Relaxed crystal structures

Sc2Ge2O7 (C2/c), relaxed in r2SCAN:
{"group": "C2/c", "cell": {"a": 6.568, "b": 8.692, "c": 9.833, "beta": 102.64}, "sites": [["Sc", "8f", 0.001, 0.3092, 0.0021], ["Ge", "8f", 0.2356, 0.004, 0.2022], ["O", "4e", 0, 0.0306, 0.25], ["O", "8f", 0.4114, -0.0009, 0.365], ["O", "8f", 0.2471, 0.1712, 0.1043], ["O", "8f", 0.2291, 0.8381, 0.1004]]}
